Relaxed structures: Im-3m Mo(111) on P63/mmc BN(0001)

4 cells of Mo(111) on 13 of BN(0001), with [1-10] along [7-5-20]; the film is strained by +1.3% and +1.3% in the plane and −0.8% along its normal. The learned potential PET-MAD placed the film on the substrate, for up to three pairs of terminations. DFT then relaxed up to 6 Å on each side of the interface, with the rest of the substrate held and the rest of the film rigid, and the same atoms of each slab alone.

The interface (B78Mo52N78), relaxed in r2SCAN+rVV10:
208
Lattice="-2.5023 8.6682 0 -6.2557 -6.5011 0 0 0 43.2" pbc="T T F"
B -6.239 -5.056 6.924
N -6.239 -3.612 6.923
N -3.737 -3.611 6.923
B -4.988 -2.889 6.924
N -7.49 -1.444 6.923
N -4.988 -1.444 6.923
N -2.486 -1.444 6.923
B -6.239 -0.722 6.924
B -3.737 -0.722 6.924
B -1.234 -0.722 6.924
N -6.239 0.723 6.923
N -3.737 0.723 6.923
N -1.235 0.723 6.923
B -7.49 1.445 6.924
B -4.988 1.445 6.924
B -2.486 1.445 6.924
N -7.49 2.89 6.923
N -4.988 2.89 6.923
N -2.486 2.89 6.923
B -6.239 3.612 6.924
B -3.737 3.612 6.924
B -1.235 3.612 6.924
N -3.737 5.057 6.923
B -4.988 5.779 6.924
B -2.486 5.779 6.924
N -2.486 7.224 6.923
N -6.266 -5.066 10.246
B -6.265 -3.621 10.247
B -3.763 -3.621 10.247
N -5.014 -2.898 10.246
B -7.516 -1.454 10.247
B -5.014 -1.454 10.247
B -2.512 -1.454 10.247
N -6.266 -0.732 10.246
N -3.763 -0.732 10.246
N -1.261 -0.732 10.246
B -6.265 0.713 10.247
B -3.763 0.713 10.247
B -1.261 0.713 10.247
N -7.517 1.436 10.246
N -5.014 1.436 10.246
N -2.512 1.436 10.246
B -7.516 2.88 10.247
B -5.014 2.88 10.247
B -2.512 2.88 10.247
N -6.266 3.603 10.246
N -3.763 3.603 10.246
N -1.261 3.603 10.246
B -3.763 5.047 10.247
N -5.014 5.77 10.246
N -2.512 5.77 10.246
B -2.512 7.214 10.247
B -6.256 -5.056 13.615
N -6.256 -3.612 13.615
N -3.753 -3.612 13.615
B -5.005 -2.889 13.615
N -7.507 -1.445 13.615
N -5.005 -1.445 13.615
N -2.502 -1.445 13.615
B -6.256 -0.722 13.615
B -3.753 -0.722 13.615
B -1.251 -0.722 13.615
N -6.256 0.722 13.615
N -3.753 0.722 13.615
N -1.251 0.722 13.615
B -7.507 1.445 13.615
B -5.005 1.445 13.615
B -2.502 1.445 13.615
N -7.507 2.889 13.615
N -5.005 2.889 13.615
N -2.502 2.889 13.615
B -6.256 3.612 13.615
B -3.753 3.612 13.615
B -1.251 3.612 13.615
N -3.753 5.056 13.615
B -5.005 5.779 13.615
B -2.502 5.779 13.615
N -2.502 7.223 13.615
N -6.256 -5.056 16.851
B -6.256 -3.612 16.851
B -3.753 -3.612 16.851
N -5.005 -2.889 16.851
B -7.507 -1.445 16.851
B -5.005 -1.445 16.851
B -2.502 -1.445 16.851
N -6.256 -0.722 16.851
N -3.753 -0.722 16.851
N -1.251 -0.722 16.851
B -6.256 0.722 16.851
B -3.753 0.722 16.851
B -1.251 0.722 16.851
N -7.507 1.445 16.851
N -5.005 1.445 16.851
N -2.502 1.445 16.851
B -7.507 2.889 16.851
B -5.005 2.889 16.851
B -2.502 2.889 16.851
N -6.256 3.612 16.851
N -3.753 3.612 16.851
N -1.251 3.612 16.851
B -3.753 5.056 16.851
N -5.005 5.779 16.851
N -2.502 5.779 16.851
B -2.502 7.223 16.851
B -6.282 -5.065 20.108
N -6.282 -3.62 20.11
N -3.779 -3.62 20.108
B -5.03 -2.898 20.108
N -7.533 -1.453 20.108
N -5.03 -1.453 20.108
N -2.528 -1.453 20.11
B -6.282 -0.731 20.108
B -3.779 -0.73 20.108
B -1.277 -0.73 20.109
N -6.282 0.714 20.111
N -3.78 0.714 20.108
N -1.277 0.714 20.109
B -7.533 1.437 20.109
B -5.031 1.437 20.112
B -2.529 1.437 20.112
N -7.533 2.881 20.109
N -5.03 2.881 20.113
N -2.528 2.881 20.111
B -6.282 3.604 20.112
B -3.779 3.604 20.109
B -1.277 3.604 20.111
N -3.779 5.048 20.112
B -5.03 5.771 20.111
B -2.528 5.771 20.112
N -2.528 7.215 20.109
N -6.306 -5.07 23.343
B -6.311 -3.624 23.337
B -2.553 -1.465 23.343
B -6.302 0.71 23.339
N -7.558 1.428 23.347
N -5.054 1.431 23.325
N -2.554 1.43 23.32
N -6.307 3.598 23.323
N -1.304 3.598 23.326
N -5.056 5.762 23.327
N -2.553 5.763 23.323
B -3.801 -3.628 23.352
N -5.056 -2.906 23.37
B -7.561 -1.462 23.352
B -5.056 -1.459 23.403
N -6.309 -0.736 23.37
N -3.803 -0.736 23.376
N -1.304 -0.737 23.351
B -3.805 0.712 23.354
B -1.304 0.71 23.352
B -7.556 2.875 23.352
B -5.066 2.869 23.423
B -2.544 2.868 23.422
B -3.804 5.053 23.426
B -2.555 7.206 23.354
N -3.805 3.597 23.562
Mo -5.707 -3.973 26.29
Mo -2.571 -0.737 26.286
Mo -6.947 0.358 26.287
Mo -3.821 3.601 26.267
Mo -5.081 -1.487 27.033
Mo -1.964 1.772 27.01
Mo -6.32 2.85 27.009
Mo -3.211 6.086 27.009
Mo -3.198 -3.282 27.735
Mo -0.073 -0.025 27.731
Mo -4.453 1.064 27.733
Mo -1.33 4.306 27.734
Mo -5.71 -4.019 28.726
Mo -2.574 -0.763 28.725
Mo -6.963 0.324 28.724
Mo -3.83 3.571 28.747
Mo -5.085 -1.497 29.591
Mo -1.958 1.754 29.59
Mo -6.335 2.838 29.59
Mo -3.209 6.086 29.591
Mo -3.211 -3.296 30.495
Mo -0.08 -0.051 30.492
Mo -4.46 1.03 30.494
Mo -1.325 4.287 30.495
Mo -5.714 -4.037 31.396
Mo -2.586 -0.786 31.396
Mo -6.965 0.297 31.396
Mo -3.837 3.548 31.396
Mo -5.087 -1.51 32.347
Mo -1.96 1.741 32.347
Mo -6.339 2.824 32.347
Mo -3.211 6.075 32.347
Mo -3.21 -3.316 33.237
Mo -0.082 -0.065 33.237
Mo -4.461 1.018 33.237
Mo -1.333 4.269 33.237
Mo -5.712 -4.039 34.119
Mo -2.584 -0.789 34.119
Mo -6.963 0.295 34.119
Mo -3.835 3.545 34.119
Mo -5.087 -1.512 35.107
Mo -1.959 1.739 35.107
Mo -6.338 2.822 35.107
Mo -3.21 6.073 35.107
Mo -3.208 -3.318 35.806
Mo -0.08 -0.068 35.806
Mo -4.459 1.016 35.806
Mo -1.331 4.266 35.806
Mo -5.708 -4.043 36.527
Mo -2.58 -0.793 36.527
Mo -6.959 0.291 36.527
Mo -3.831 3.541 36.527

The strained slab of Im-3m Mo(111) alone (Mo52), relaxed in r2SCAN+rVV10:
52
Lattice="-2.5023 8.6682 0 -6.2557 -6.5011 0 0 0 24" pbc="T T F"
Mo -5.691 -3.963 6.879
Mo -2.563 -0.712 6.879
Mo -6.942 0.371 6.879
Mo -3.814 3.622 6.879
Mo -5.073 -1.464 7.604
Mo -1.945 1.787 7.604
Mo -6.324 2.87 7.604
Mo -3.196 6.121 7.604
Mo -3.192 -3.251 8.307
Mo -0.064 0 8.307
Mo -4.443 1.083 8.307
Mo -1.315 4.334 8.307
Mo -5.698 -3.991 9.305
Mo -2.57 -0.741 9.305
Mo -6.949 0.343 9.305
Mo -3.821 3.593 9.305
Mo -5.075 -1.474 10.179
Mo -1.947 1.777 10.179
Mo -6.326 2.86 10.179
Mo -3.199 6.111 10.179
Mo -3.198 -3.277 11.084
Mo -0.07 -0.027 11.084
Mo -4.449 1.057 11.084
Mo -1.321 4.308 11.084
Mo -5.704 -4.012 11.988
Mo -2.576 -0.761 11.988
Mo -6.955 0.322 11.988
Mo -3.827 3.573 11.988
Mo -5.077 -1.485 12.938
Mo -1.949 1.766 12.938
Mo -6.328 2.849 12.938
Mo -3.201 6.1 12.938
Mo -3.2 -3.291 13.828
Mo -0.072 -0.04 13.828
Mo -4.451 1.043 13.828
Mo -1.323 4.294 13.828
Mo -5.702 -4.014 14.711
Mo -2.574 -0.764 14.711
Mo -6.953 0.32 14.711
Mo -3.825 3.57 14.711
Mo -5.077 -1.487 15.699
Mo -1.949 1.764 15.699
Mo -6.328 2.847 15.699
Mo -3.2 6.098 15.699
Mo -3.198 -3.293 16.398
Mo -0.07 -0.043 16.398
Mo -4.449 1.041 16.398
Mo -1.321 4.292 16.398
Mo -5.698 -4.018 17.118
Mo -2.57 -0.768 17.118
Mo -6.949 0.316 17.118
Mo -3.821 3.567 17.118
